Relaxed structures: I-42d CuInS2(110) on Pnma YScO3(100)

2 cells of CuInS2(110) on 2 of YScO3(100), with [1-10] along [010]; the film is strained by +1.5% and −2.4% in the plane and +1.0% along its normal. The learned potential PET-MAD placed the film on the substrate, for up to three pairs of terminations. DFT then relaxed up to 6 Å on each side of the interface, with the rest of the substrate held and the rest of the film rigid, and the same atoms of each slab alone.

The interface (24 Cu, 24 In, 84 O, 48 S, 28 Sc and 28 Y atoms), relaxed in r2SCAN+rVV10:
236
Lattice="0 7.8883 0 -10.8338 0 0 0 0 56" pbc="T T F"
O -7.402 0.138 6.791
O -1.985 0.138 6.791
O -7.402 3.809 6.789
O -1.985 3.809 6.789
O -10.26 1.974 7.237
O -4.843 1.974 7.237
Y -8.038 5.918 7.463
Y -2.621 5.918 7.463
Sc -5.586 0.116 7.647
Sc -0.169 0.116 7.647
Sc -5.587 3.831 7.646
Sc -0.17 3.831 7.646
Y -8.18 1.975 7.801
Y -2.763 1.975 7.801
O -5.923 5.918 7.8
O -0.506 5.918 7.8
O -9.261 4.487 8.746
O -3.844 4.487 8.746
O -9.26 7.346 8.746
O -3.843 7.346 8.746
O -6.433 0.506 9.395
O -1.016 0.506 9.395
O -6.435 3.435 9.393
O -1.018 3.435 9.393
O -8.845 1.973 10.068
O -3.428 1.973 10.068
Y -10.686 5.917 10.061
Y -5.269 5.917 10.061
Sc -8.161 0.02 10.43
Sc -2.744 0.02 10.43
Sc -8.161 3.925 10.431
Sc -2.744 3.925 10.431
O -7.448 5.917 10.678
O -2.031 5.917 10.678
Y -5.531 1.973 10.821
Y -0.114 1.973 10.821
O -9.79 4.484 11.576
O -4.373 4.484 11.576
O -9.788 7.349 11.576
O -4.371 7.349 11.576
O -7.1 0.532 12.187
O -1.683 0.532 12.187
O -7.1 3.413 12.187
O -1.683 3.413 12.187
Y -8.228 5.916 12.925
Y -2.811 5.916 12.925
O -10.132 1.972 12.963
O -4.715 1.972 12.963
Sc -5.417 0 13.289
Sc 0 0 13.289
Sc -5.417 3.944 13.289
Sc 0 3.944 13.289
O -6.119 5.916 13.615
O -0.702 5.916 13.615
Y -8.023 1.972 13.653
Y -2.606 1.972 13.653
O -9.151 4.476 14.39
O -3.734 4.476 14.39
O -9.151 7.357 14.39
O -3.734 7.357 14.39
O -6.442 0.532 15.045
O -1.025 0.532 15.045
O -6.442 3.413 15.045
O -1.025 3.413 15.045
O -8.827 1.972 15.82
O -3.41 1.972 15.82
Y -10.731 5.916 15.783
Y -5.314 5.916 15.783
Sc -8.125 0 16.146
Sc -2.708 0 16.146
Sc -8.125 3.944 16.146
Sc -2.708 3.944 16.146
Y -5.519 1.972 16.51
Y -0.103 1.972 16.51
O -7.423 5.916 16.472
O -2.006 5.916 16.472
O -9.809 4.476 17.248
O -4.392 4.476 17.248
O -9.809 7.357 17.248
O -4.392 7.357 17.248
O -7.1 0.532 17.902
O -1.683 0.532 17.902
O -7.1 3.413 17.902
O -1.683 3.413 17.902
Y -8.228 5.916 18.64
Y -2.811 5.916 18.64
O -10.132 1.972 18.678
O -4.715 1.972 18.678
Sc -5.417 0 19.004
Sc 0 0 19.004
Sc -5.417 3.944 19.004
Sc 0 3.944 19.004
O -6.119 5.916 19.33
O -0.702 5.916 19.33
Y -8.023 1.972 19.367
Y -2.606 1.972 19.367
O -9.151 4.476 20.105
O -3.734 4.476 20.105
O -9.151 7.357 20.105
O -3.734 7.357 20.105
O -1.028 0.517 20.743
O -6.45 0.551 20.733
O -6.445 3.428 20.739
O -1.032 3.395 20.739
Y -10.742 5.94 21.521
Y -5.316 5.888 21.511
O -8.807 1.976 21.576
O -3.392 1.966 21.576
Sc -2.693 3.945 21.824
Sc -8.107 3.954 21.848
Sc -8.107 7.885 21.82
Sc -2.689 7.877 21.852
O -7.454 5.92 22.143
O -2.047 5.909 22.14
Y -5.542 1.986 22.22
Y -0.12 1.96 22.229
O -4.395 4.385 22.929
O -9.806 7.452 22.922
O -9.768 4.485 22.963
O -4.352 7.332 22.964
O -7.036 0.457 23.589
O -1.621 0.591 23.559
O -7.038 3.356 23.556
O -1.629 3.487 23.6
Y -8.159 6.002 24.346
O -4.858 1.913 24.387
O -10.283 2.027 24.412
Y -2.736 5.815 24.359
Sc -5.368 3.979 24.693
Sc -10.743 4.071 24.673
O -6.034 5.876 24.723
O -0.602 5.956 24.659
Sc -10.774 7.843 24.687
Sc -5.323 7.762 24.662
Y -8.182 1.909 24.861
Y -2.779 2.028 24.858
O -3.555 4.102 25.568
O -8.918 4.213 25.639
O -3.498 7.623 25.637
O -8.96 7.712 25.561
S -6.764 2.059 27.233
S -1.401 1.867 27.252
Cu -8.081 0.138 27.415
Cu -2.643 3.888 27.418
S -6.755 6.163 27.547
In -8.12 4.137 27.586
S -1.216 5.638 27.559
In -2.679 7.532 27.585
Cu -5.536 1.997 29.223
S -4.1 3.799 29.222
S -9.517 7.806 29.213
In -0.039 1.971 29.38
S -4.151 0.159 29.487
In -5.396 5.895 29.544
Cu -0.034 5.965 29.456
S -9.567 4.063 29.558
S -6.793 2.05 31.179
Cu -2.774 0.016 31.329
In -2.759 3.93 31.315
S -1.435 6.041 31.257
In -8.185 7.882 31.314
S -1.407 1.851 31.441
Cu -8.148 3.877 31.354
S -6.869 5.774 31.518
S -9.533 3.817 33.186
S -4.116 7.761 33.186
In -5.464 1.956 33.296
Cu -0.051 1.959 33.299
Cu -5.468 5.903 33.299
In -0.047 5.9 33.296
S -9.535 0.099 33.407
S -4.118 4.043 33.407
S -1.411 2.073 35.15
S -6.828 6.017 35.15
In -8.172 3.93 35.26
Cu -2.76 3.932 35.259
Cu -8.177 7.876 35.259
In -2.755 7.874 35.26
S -6.824 1.846 35.371
S -1.407 5.79 35.371
S -4.116 3.817 37.111
S -9.533 7.761 37.111
Cu -5.468 1.959 37.224
In -0.047 1.956 37.221
In -5.464 5.9 37.221
Cu -0.051 5.903 37.224
S -4.118 0.099 37.332
S -9.535 4.043 37.332
S -6.828 2.073 39.076
S -1.411 6.017 39.076
Cu -8.177 3.932 39.184
In -2.755 3.93 39.186
In -8.172 7.874 39.186
Cu -2.76 7.876 39.184
S -1.407 1.846 39.296
S -6.824 5.79 39.296
S -9.533 3.817 41.036
S -4.116 7.761 41.036
In -5.464 1.956 41.147
Cu -0.051 1.959 41.15
Cu -5.468 5.903 41.15
In -0.047 5.9 41.147
S -9.535 0.099 41.257
S -4.118 4.043 41.257
S -1.411 2.073 43.001
S -6.828 6.017 43.001
In -8.172 3.93 43.111
Cu -2.76 3.932 43.109
Cu -8.177 7.876 43.109
In -2.755 7.874 43.111
S -6.824 1.846 43.221
S -1.407 5.79 43.221
S -4.1 3.829 44.957
S -9.517 7.774 44.957
In -0.061 1.942 45.075
Cu -5.449 1.972 45.073
In -5.478 5.886 45.075
Cu -0.032 5.916 45.073
S -4.128 0.086 45.189
S -9.545 4.03 45.189
S -6.857 2.159 46.893
S -1.44 6.103 46.893
In -8.123 0.058 47.028
In -2.707 4.003 47.028
S -1.483 1.832 47.106
S -6.899 5.776 47.106
Cu -8.397 3.941 47.203
Cu -2.98 7.886 47.203
Cu -10.504 1.986 48.409
Cu -5.087 5.93 48.409
In -5.015 1.834 48.487
In -10.431 5.778 48.487
S -9.491 0.074 49.077
S -4.074 4.018 49.077
S -9.442 3.748 49.209
S -4.025 7.692 49.209

The strained slab of I-42d CuInS2(110) alone (24 Cu, 24 In and 48 S atoms), relaxed in r2SCAN+rVV10:
96
Lattice="0 7.8883 0 -10.8338 0 0 0 0 35.84" pbc="T T F"
S -6.764 1.724 6.923
S -1.347 5.669 6.923
S -1.4 2.024 7.034
S -6.817 5.968 7.034
In -7.751 3.773 7.607
In -2.334 7.717 7.606
Cu -2.421 3.917 7.694
Cu -7.838 7.861 7.694
Cu -5.682 1.945 8.907
Cu -0.265 5.889 8.907
S -4.212 3.777 9.019
S -9.629 7.721 9.019
In -0.028 2 9.09
In -5.444 5.944 9.09
S -4.168 0.16 9.22
S -9.585 4.104 9.22
S -6.859 2.036 10.927
S -1.442 5.98 10.928
Cu -8.191 3.916 11.048
Cu -2.774 7.86 11.048
In -2.784 3.887 11.055
In -8.201 7.831 11.055
S -1.414 1.822 11.163
S -6.831 5.766 11.163
S -9.556 3.785 12.901
S -4.139 7.729 12.901
In -5.487 1.924 13.011
Cu -0.074 1.927 13.014
Cu -5.491 5.871 13.014
In -0.07 5.868 13.011
S -9.558 0.067 13.122
S -4.141 4.011 13.122
S -1.434 2.04 14.865
S -6.851 5.985 14.865
In -8.195 3.897 14.975
Cu -2.783 3.9 14.974
Cu -8.2 7.844 14.974
In -2.778 7.841 14.975
S -6.847 1.814 15.086
S -1.43 5.758 15.086
S -4.139 3.785 16.826
S -9.556 7.729 16.826
Cu -5.491 1.927 16.939
In -0.07 1.924 16.936
In -5.487 5.868 16.936
Cu -0.074 5.871 16.939
S -4.141 0.067 17.047
S -9.558 4.011 17.047
S -6.851 2.04 18.791
S -1.434 5.985 18.791
Cu -8.2 3.9 18.899
In -2.778 3.897 18.901
In -8.195 7.841 18.901
Cu -2.783 7.844 18.899
S -1.43 1.814 19.011
S -6.847 5.758 19.011
S -9.556 3.785 20.751
S -4.139 7.729 20.751
In -5.487 1.924 20.862
Cu -0.074 1.927 20.865
Cu -5.491 5.871 20.865
In -0.07 5.868 20.862
S -9.558 0.067 20.972
S -4.141 4.011 20.972
S -1.434 2.04 22.716
S -6.851 5.985 22.716
In -8.195 3.897 22.826
Cu -2.783 3.9 22.824
Cu -8.2 7.844 22.824
In -2.778 7.841 22.826
S -6.847 1.814 22.936
S -1.43 5.758 22.936
S -4.123 3.797 24.672
S -9.54 7.741 24.672
Cu -5.472 1.939 24.788
In -0.084 1.91 24.79
In -5.501 5.854 24.79
Cu -0.055 5.883 24.788
S -4.151 0.054 24.904
S -9.568 3.998 24.904
S -6.88 2.127 26.608
S -1.463 6.071 26.608
In -8.146 0.026 26.743
In -2.73 3.97 26.743
S -1.506 1.8 26.821
S -6.923 5.744 26.821
Cu -8.42 3.909 26.918
Cu -3.003 7.853 26.918
Cu -10.527 1.954 28.124
Cu -5.11 5.898 28.124
In -5.038 1.801 28.202
In -10.455 5.745 28.202
S -9.514 0.041 28.792
S -4.097 3.985 28.792
S -9.465 3.716 28.924
S -4.048 7.66 28.924
